Relaxed structures from a DFT study of Al on Ge's site at the 30° Shockley partial in Ge (Fd-3m)

They can include metastable forms and reference structures, such as a clean host or a free molecule. Learned potentials proposed many of the starting structures, and made any amorphous part.

The defect in the dipole's cell (AlGe575), relaxed in r2SCAN:
576
Lattice="21.4749 -19.7064 0.976 20.3655 19.7064 -0.8394 0 0 16.0607" pbc="T T T"
Ge 12.511 9.422 -0.338
Ge 28.771 10.253 -0.283
Ge 17.222 6.144 -0.165
Ge 26.494 6.962 -0.193
Ge 19.522 9.417 -0.152
Ge 26.47 9.412 -0.202
Ge 14.85 10.237 -0.217
Ge 14.873 12.708 -0.191
Ge 21.943 2.859 -0.056
Ge 17.278 3.685 -0.096
Ge 24.247 3.684 -0.083
Ge 24.187 6.139 -0.14
Ge 19.544 6.957 -0.137
Ge 21.842 10.233 -0.15
Ge 21.85 12.693 -0.118
Ge 17.214 13.517 -0.126
Ge 24.165 13.513 -0.147
Ge 24.205 15.971 -0.078
Ge 17.279 15.98 -0.044
Ge 19.618 16.806 -0.024
Ge 19.748 -0.417 0.086
Ge 15.199 0.403 0.072
Ge 22.047 0.402 0.062
Ge 12.933 -0.43 0.152
Ge 12.969 -2.901 0.286
Ge 26.902 -2.869 0.264
Ge 29.353 -6.956 0.426
Al 31.68 -3.58 0.448
Ge 10.747 -6.303 0.459
Ge 31.67 -6.076 0.526
Ge 10.74 -3.895 0.457
Ge 8.409 -7.022 0.581
Ge 6.141 -2.895 0.698
Ge 34.035 -2.832 0.908
Ge 6.203 -0.409 0.875
Ge 3.946 0.429 0.976
Ge 41.293 -0.427 1.112
Ge 39.007 0.414 1.176
Ge 4.233 2.887 1.204
Ge 6.601 3.689 1.281
Ge 34.294 -0.399 1.365
Ge 6.649 6.156 1.369
Ge 34.562 3.764 1.499
Ge 34.585 6.203 1.543
Ge 8.997 6.943 1.58
Ge 11.351 10.267 1.647
Ge 32.259 2.985 1.72
Ge 13.71 6.135 1.745
Ge 29.959 7.009 1.671
Ge 29.943 9.448 1.693
Ge 9.598 -0.653 1.791
Ge 11.433 2.811 1.752
Ge 13.754 3.669 1.83
Ge 27.666 6.154 1.802
Ge 16.038 6.958 1.826
Ge 16.025 9.423 1.804
Ge 25.312 10.227 1.815
Ge 25.311 12.678 1.841
Ge 18.458 2.862 1.936
Ge 25.42 2.864 1.924
Ge 20.771 3.679 1.94
Ge 27.713 3.7 1.857
Ge 20.711 6.137 1.88
Ge 23.025 6.954 1.868
Ge 23 9.41 1.855
Ge 18.354 10.237 1.852
Ge 18.371 12.7 1.884
Ge 20.697 13.517 1.899
Ge 30.088 -0.408 2.029
Ge 25.558 0.407 2.015
Ge 20.753 15.977 1.977
Ge 23.074 16.807 1.953
Ge 16.286 -0.421 2.133
Ge 23.256 -0.418 2.059
Ge 11.747 0.384 2.133
Ge 18.587 0.406 2.091
Ge 18.764 -16.818 2.198
Ge 21.086 -15.987 2.174
Ge 21.072 -3.689 2.209
Ge 16.422 -2.877 2.225
Ge 23.385 -2.873 2.212
Ge 21.141 -13.527 2.252
Ge 16.527 -12.689 2.31
Ge 23.466 -12.708 2.266
Ge 16.528 -10.238 2.335
Ge 23.485 -10.245 2.299
Ge 18.839 -9.42 2.295
Ge 25.814 -9.43 2.344
Ge 18.817 -6.964 2.281
Ge 25.81 -6.964 2.323
Ge 14.173 -6.166 2.347
Ge 21.13 -6.147 2.27
Ge 14.128 -3.711 2.291
Ge 28.091 -3.667 2.332
Ge 28.138 -6.138 2.396
Ge 9.581 -3.01 2.431
Ge 30.408 -2.832 2.381
Ge 32.248 0.624 2.351
Ge 30.495 -10.277 2.508
Ge 11.896 -9.461 2.457
Ge 11.882 -7.022 2.479
Ge 32.834 -6.961 2.552
Ge 7.253 -6.218 2.608
Ge 7.276 -3.778 2.652
Ge 35.181 -6.161 2.78
Ge 7.577 0.377 2.8
Ge 35.256 -3.689 2.864
Ge 37.616 -2.9 2.958
Ge 2.831 -0.426 2.976
Ge 0.545 0.416 3.04
Ge 37.896 -0.439 3.181
Ge 35.644 0.409 3.285
Ge 7.8 2.824 3.27
Ge 35.702 2.89 3.457
Ge 10.175 6.081 3.623
Ge 33.43 7.01 3.569
Ge 10.171 3.585 3.685
Ge 31.1 3.88 3.691
Ge 31.093 6.288 3.691
Ge 12.512 6.933 3.727
Ge 12.515 9.416 3.68
Ge 28.788 10.236 3.732
Ge 26.505 6.967 3.819
Ge 26.476 9.419 3.812
Ge 14.849 10.241 3.801
Ge 14.867 12.715 3.825
Ge 14.948 2.853 3.882
Ge 28.866 2.896 3.868
Ge 17.271 3.678 3.922
Ge 24.255 3.682 3.929
Ge 17.215 6.139 3.851
Ge 24.198 6.139 3.873
Ge 19.538 6.955 3.878
Ge 19.521 9.416 3.861
Ge 21.842 10.234 3.865
Ge 21.857 12.695 3.895
Ge 17.209 13.516 3.897
Ge 24.176 13.514 3.865
Ge 24.225 15.975 3.932
Ge 28.907 0.43 3.995
Ge 21.951 2.861 3.957
Ge 17.276 15.978 3.987
Ge 19.61 16.806 4.003
Ge 19.796 -0.414 4.087
Ge 26.644 -0.415 4.078
Ge 15.073 0.4 4.121
Ge 22.095 0.405 4.063
Ge 22.22 -16.818 4.175
Ge 17.637 -15.978 4.23
Ge 24.559 -15.986 4.196
Ge 17.596 -3.696 4.232
Ge 19.898 -2.871 4.205
Ge 12.765 -0.456 4.231
Ge 17.675 -13.522 4.298
Ge 24.622 -13.524 4.277
Ge 19.989 -12.701 4.269
Ge 26.961 -12.712 4.342
Ge 19.997 -10.242 4.3
Ge 22.317 -9.425 4.302
Ge 15.347 -6.973 4.343
Ge 22.298 -6.966 4.287
Ge 17.653 -6.151 4.29
Ge 24.62 -6.153 4.313
Ge 24.555 -3.693 4.25
Ge 12.97 -2.904 4.308
Ge 26.866 -2.866 4.286
Ge 13.069 -10.265 4.433
Ge 26.99 -10.241 4.366
Ge 15.369 -9.423 4.352
Ge 29.34 -6.941 4.434
Ge 29.329 -9.426 4.486
Ge 10.699 -6.174 4.483
Ge 31.68 -6.087 4.526
Ge 10.682 -3.71 4.489
Ge 31.67 -3.588 4.461
Ge 8.406 -7.022 4.598
Ge 6.184 -2.925 4.704
Ge 6.4 -0.458 4.821
Ge 34.071 -2.862 4.868
Ge 4.098 0.409 4.94
Ge 32.313 0.632 4.919
Ge 41.23 -0.427 5.175
Ge 4.256 2.878 5.208
Ge 34.45 -0.429 5.258
Ge 38.944 0.414 5.251
Ge 6.616 3.681 5.276
Ge 6.659 6.152 5.373
Ge 34.585 3.776 5.482
Ge 32.291 2.983 5.598
Ge 34.592 6.212 5.553
Ge 9.003 6.942 5.589
Ge 29.954 7.015 5.738
Ge 29.942 9.452 5.736
Ge 11.347 10.273 5.654
Ge 11.402 2.792 5.782
Ge 13.7 6.121 5.767
Ge 27.658 6.162 5.827
Ge 16.031 6.949 5.843
Ge 16.024 9.416 5.818
Ge 25.31 10.225 5.83
Ge 30.265 -0.371 5.919
Ge 18.462 2.863 5.948
Ge 25.413 2.868 5.949
Ge 13.737 3.649 5.852
Ge 27.704 3.71 5.87
Ge 20.713 6.138 5.891
Ge 23.026 6.954 5.878
Ge 22.999 9.409 5.868
Ge 18.355 10.23 5.867
Ge 18.376 12.693 5.897
Ge 25.306 12.674 5.862
Ge 20.703 13.514 5.911
Ge 20.773 3.68 5.952
Ge 20.765 15.975 5.987
Ge 23.088 16.808 5.961
Ge 16.324 -0.423 6.097
Ge 23.226 -0.418 6.108
Ge 18.614 0.407 6.072
Ge 25.517 0.411 6.08
Ge 18.755 -16.818 6.223
Ge 21.079 -15.985 6.198
Ge 21.063 -3.69 6.23
Ge 16.426 -2.879 6.231
Ge 23.372 -2.873 6.235
Ge 21.137 -13.524 6.271
Ge 16.532 -12.684 6.319
Ge 23.462 -12.701 6.285
Ge 23.486 -10.238 6.315
Ge 18.84 -9.419 6.313
Ge 18.814 -6.964 6.301
Ge 25.812 -6.956 6.337
Ge 21.127 -6.148 6.288
Ge 14.134 -3.715 6.311
Ge 28.106 -3.659 6.326
Ge 11.574 0.357 6.255
Ge 16.529 -10.234 6.35
Ge 11.897 -9.465 6.444
Ge 25.817 -9.423 6.362
Ge 11.886 -7.027 6.442
Ge 14.179 -6.169 6.355
Ge 28.145 -6.132 6.412
Ge 30.445 -2.808 6.399
Ge 30.495 -10.277 6.523
Ge 32.834 -6.945 6.583
Ge 7.246 -6.223 6.629
Ge 9.549 -2.999 6.58
Ge 7.254 -3.786 6.701
Ge 35.18 -6.159 6.806
Ge 35.218 -3.687 6.902
Ge 2.901 -0.424 6.934
Ge 7.392 0.415 6.923
Ge 37.582 -2.89 6.973
Ge 0.614 0.417 7.011
Ge 37.741 -0.419 7.242
Ge 9.528 -0.647 7.255
Ge 7.764 2.848 7.304
Ge 35.437 0.444 7.361
Ge 35.654 2.912 7.478
Ge 10.166 6.086 7.643
Ge 33.433 7.011 7.583
Ge 10.154 3.592 7.707
Ge 31.158 3.697 7.689
Ge 31.139 6.161 7.697
Ge 12.505 6.939 7.741
Ge 12.511 9.424 7.692
Ge 28.771 10.253 7.748
Ge 26.491 6.967 7.837
Ge 26.469 9.416 7.829
Ge 14.851 10.236 7.813
Ge 14.875 12.707 7.839
Ge 29.078 0.443 7.944
Ge 14.964 2.849 7.894
Ge 28.868 2.892 7.87
Ge 17.278 3.684 7.935
Ge 24.244 3.685 7.947
Ge 17.223 6.144 7.865
Ge 24.186 6.141 7.89
Ge 19.545 6.957 7.893
Ge 19.524 9.416 7.878
Ge 21.843 10.232 7.881
Ge 21.851 12.692 7.913
Ge 17.216 13.515 7.904
Ge 24.166 13.513 7.883
Ge 21.941 2.861 7.974
Ge 17.277 15.978 7.987
Ge 24.208 15.971 7.953
Ge 19.618 16.806 8.007
Ge 19.745 -0.417 8.116
Ge 26.768 -0.411 8.057
Ge 15.2 0.401 8.102
Ge 22.043 0.404 8.091
Ge 22.236 -16.817 8.184
Ge 24.573 -15.988 8.2
Ge 19.885 -2.873 8.223
Ge 12.934 -0.43 8.183
Ge 17.613 -15.985 8.25
Ge 17.663 -13.525 8.316
Ge 24.629 -13.526 8.286
Ge 19.981 -12.704 8.287
Ge 19.998 -10.244 8.316
Ge 22.318 -9.424 8.319
Ge 22.303 -6.963 8.302
Ge 17.641 -6.151 8.307
Ge 24.626 -6.148 8.329
Ge 17.583 -3.694 8.25
Ge 24.57 -3.686 8.258
Ge 12.97 -2.901 8.316
Ge 26.894 -2.865 8.297
Ge 26.969 -12.72 8.351
Ge 13.051 -10.248 8.45
Ge 26.991 -10.247 8.38
Ge 15.362 -9.43 8.369
Ge 15.335 -6.978 8.361
Ge 29.328 -9.429 8.502
Ge 29.331 -6.944 8.455
Ge 10.747 -6.302 8.489
Ge 10.74 -3.896 8.487
Ge 31.665 -3.592 8.493
Ge 8.409 -7.022 8.611
Ge 31.668 -6.09 8.556
Ge 6.143 -2.895 8.729
Ge 34.038 -2.839 8.914
Ge 6.204 -0.409 8.905
Ge 3.948 0.43 9.006
Ge 41.293 -0.426 9.143
Ge 39.006 0.414 9.207
Ge 4.234 2.888 9.235
Ge 6.602 3.69 9.311
Ge 34.262 -0.39 9.384
Ge 6.649 6.158 9.4
Ge 34.563 3.765 9.53
Ge 34.585 6.205 9.573
Ge 8.998 6.943 9.61
Ge 32.257 2.996 9.749
Ge 29.958 7.01 9.701
Ge 29.943 9.449 9.724
Ge 11.348 10.272 9.672
Ge 9.599 -0.653 9.822
Ge 11.434 2.81 9.782
Ge 13.712 6.131 9.773
Ge 27.664 6.158 9.83
Ge 16.026 9.423 9.836
Ge 25.312 10.228 9.847
Ge 13.755 3.667 9.859
Ge 27.709 3.705 9.884
Ge 20.711 6.137 9.911
Ge 16.039 6.958 9.856
Ge 23.024 6.954 9.899
Ge 23 9.41 9.886
Ge 18.356 10.236 9.882
Ge 18.371 12.699 9.916
Ge 25.312 12.678 9.872
Ge 20.698 13.516 9.929
Ge 30.09 -0.396 10.044
Ge 25.552 0.409 10.045
Ge 18.457 2.862 9.967
Ge 25.417 2.866 9.953
Ge 20.77 3.679 9.971
Ge 20.756 15.977 10.005
Ge 23.077 16.807 9.982
Ge 23.252 -0.417 10.087
Ge 18.586 0.406 10.121
Ge 18.764 -16.818 10.229
Ge 21.086 -15.987 10.205
Ge 21.067 -3.689 10.238
Ge 23.378 -2.873 10.241
Ge 16.286 -0.421 10.164
Ge 11.748 0.383 10.163
Ge 21.141 -13.527 10.282
Ge 16.526 -12.689 10.34
Ge 23.466 -12.707 10.297
Ge 23.485 -10.244 10.329
Ge 18.839 -9.42 10.326
Ge 18.816 -6.965 10.312
Ge 21.129 -6.147 10.301
Ge 14.127 -3.711 10.322
Ge 16.421 -2.878 10.257
Ge 16.527 -10.238 10.366
Ge 25.814 -9.43 10.376
Ge 25.804 -6.964 10.355
Ge 14.173 -6.166 10.378
Ge 28.134 -6.144 10.438
Ge 28.087 -3.677 10.35
Ge 30.412 -2.825 10.425
Ge 32.24 0.64 10.392
Ge 30.494 -10.276 10.542
Ge 11.896 -9.461 10.488
Ge 11.882 -7.022 10.51
Ge 9.582 -3.01 10.462
Ge 32.837 -6.945 10.608
Ge 7.254 -6.218 10.639
Ge 7.277 -3.778 10.683
Ge 35.189 -6.165 10.814
Ge 7.578 0.376 10.83
Ge 35.23 -3.697 10.912
Ge 37.602 -2.9 10.979
Ge 2.831 -0.426 11.006
Ge 0.546 0.416 11.07
Ge 37.89 -0.441 11.208
Ge 35.63 0.394 11.315
Ge 7.801 2.824 11.301
Ge 35.696 2.881 11.485
Ge 33.43 7.01 11.6
Ge 10.172 3.584 11.714
Ge 31.099 3.882 11.723
Ge 10.175 6.081 11.654
Ge 31.092 6.289 11.721
Ge 12.516 9.413 11.704
Ge 12.513 6.931 11.751
Ge 26.505 6.967 11.85
Ge 26.476 9.419 11.843
Ge 14.849 10.241 11.831
Ge 28.788 10.236 11.762
Ge 14.948 2.853 11.913
Ge 28.864 2.896 11.888
Ge 17.215 6.139 11.882
Ge 24.198 6.139 11.904
Ge 19.538 6.955 11.909
Ge 19.521 9.416 11.893
Ge 21.842 10.234 11.895
Ge 14.866 12.716 11.866
Ge 21.857 12.695 11.925
Ge 17.208 13.517 11.926
Ge 24.176 13.515 11.896
Ge 28.899 0.43 12.016
Ge 21.951 2.862 11.988
Ge 17.271 3.678 11.953
Ge 24.255 3.682 11.96
Ge 17.274 15.979 12.01
Ge 24.226 15.975 11.962
Ge 19.609 16.806 12.026
Ge 19.796 -0.414 12.118
Ge 26.638 -0.416 12.103
Ge 22.095 0.406 12.095
Ge 22.22 -16.817 12.206
Ge 24.559 -15.986 12.226
Ge 19.898 -2.871 12.236
Ge 15.074 0.4 12.152
Ge 17.633 -15.983 12.26
Ge 17.672 -13.525 12.329
Ge 24.622 -13.524 12.308
Ge 19.987 -12.703 12.299
Ge 19.997 -10.243 12.33
Ge 22.316 -9.426 12.333
Ge 22.298 -6.966 12.318
Ge 17.653 -6.151 12.32
Ge 24.62 -6.153 12.347
Ge 17.596 -3.696 12.264
Ge 24.557 -3.694 12.271
Ge 12.97 -2.903 12.339
Ge 26.869 -2.867 12.316
Ge 12.765 -0.456 12.261
Ge 26.961 -12.712 12.373
Ge 26.99 -10.241 12.399
Ge 15.369 -9.423 12.383
Ge 15.347 -6.972 12.373
Ge 13.069 -10.265 12.463
Ge 29.328 -9.428 12.521
Ge 29.339 -6.943 12.475
Ge 10.699 -6.174 12.514
Ge 10.682 -3.71 12.52
Ge 31.661 -3.588 12.51
Ge 8.406 -7.022 12.629
Ge 31.677 -6.088 12.581
Ge 6.184 -2.925 12.735
Ge 34.064 -2.868 12.925
Ge 6.4 -0.458 12.851
Ge 4.098 0.408 12.97
Ge 32.3 0.629 12.96
Ge 41.227 -0.428 13.202
Ge 4.255 2.877 13.238
Ge 34.44 -0.431 13.296
Ge 38.94 0.413 13.28
Ge 6.615 3.68 13.306
Ge 6.658 6.15 13.403
Ge 34.583 3.774 13.511
Ge 32.289 2.982 13.631
Ge 34.592 6.211 13.582
Ge 9.002 6.941 13.619
Ge 11.352 10.262 13.677
Ge 11.402 2.793 13.812
Ge 13.699 6.123 13.796
Ge 29.954 7.014 13.77
Ge 16.022 9.417 13.849
Ge 29.943 9.452 13.767
Ge 30.241 -0.378 13.93
Ge 13.736 3.651 13.881
Ge 27.707 3.702 13.899
Ge 20.713 6.138 13.922
Ge 27.661 6.157 13.856
Ge 16.031 6.95 13.872
Ge 23.027 6.953 13.909
Ge 22.999 9.409 13.899
Ge 18.354 10.231 13.897
Ge 25.31 10.224 13.861
Ge 18.375 12.695 13.928
Ge 25.306 12.674 13.893
Ge 20.702 13.515 13.941
Ge 18.463 2.863 13.979
Ge 25.415 2.865 13.978
Ge 20.774 3.68 13.983
Ge 20.762 15.976 14.015
Ge 23.086 16.808 13.99
Ge 16.325 -0.422 14.129
Ge 23.229 -0.419 14.138
Ge 18.615 0.407 14.103
Ge 25.52 0.409 14.113
Ge 21.078 -15.985 14.227
Ge 18.754 -16.819 14.253
Ge 21.136 -13.525 14.301
Ge 16.532 -12.685 14.35
Ge 23.462 -12.701 14.315
Ge 23.486 -10.238 14.345
Ge 18.84 -9.419 14.343
Ge 18.815 -6.964 14.332
Ge 21.128 -6.148 14.319
Ge 14.135 -3.714 14.343
Ge 21.068 -3.69 14.258
Ge 28.114 -3.648 14.343
Ge 16.427 -2.879 14.262
Ge 23.38 -2.874 14.263
Ge 11.573 0.358 14.286
Ge 16.529 -10.235 14.38
Ge 25.816 -9.422 14.394
Ge 25.818 -6.954 14.37
Ge 14.179 -6.169 14.386
Ge 30.434 -2.784 14.445
Ge 11.897 -9.465 14.475
Ge 11.886 -7.028 14.473
Ge 28.149 -6.125 14.454
Ge 30.496 -10.28 14.557
Ge 32.829 -6.967 14.638
Ge 9.548 -2.999 14.611
Ge 7.246 -6.223 14.66
Ge 7.253 -3.786 14.732
Ge 35.172 -6.153 14.841
Ge 35.23 -3.677 14.965
Ge 37.589 -2.89 14.996
Ge 2.899 -0.424 14.964
Ge 0.612 0.415 15.04
Ge 7.391 0.415 14.954
Ge 9.528 -0.647 15.285
Ge 37.741 -0.42 15.271
Ge 7.764 2.848 15.335
Ge 35.438 0.447 15.396
Ge 35.656 2.912 15.507
Ge 33.433 7.009 15.614
Ge 10.153 3.593 15.737
Ge 31.158 3.695 15.724
Ge 10.166 6.086 15.673
Ge 31.14 6.158 15.728
Ge 12.505 6.939 15.771
Ge 14.963 2.852 15.925
Ge 28.869 2.885 15.902
Ge 29.085 0.438 15.981
Ge 26.773 -0.414 16.089
Ge 22.234 -16.819 16.213
Ge 24.571 -15.991 16.23
Ge 17.613 -15.984 16.28
Ge 17.664 -13.524 16.346
Ge 24.626 -13.53 16.316
Ge 19.982 -12.704 16.317
Ge 19.998 -10.243 16.346
Ge 22.318 -9.424 16.349
Ge 22.305 -6.963 16.332
Ge 17.642 -6.15 16.337
Ge 17.587 -3.693 16.28
Ge 24.577 -3.685 16.288
Ge 19.89 -2.873 16.253
Ge 26.964 -12.726 16.381
Ge 26.988 -10.255 16.41
Ge 15.363 -9.43 16.399
Ge 15.335 -6.978 16.391
Ge 24.628 -6.147 16.36
Ge 13.052 -10.249 16.48
Ge 29.319 -9.434 16.533
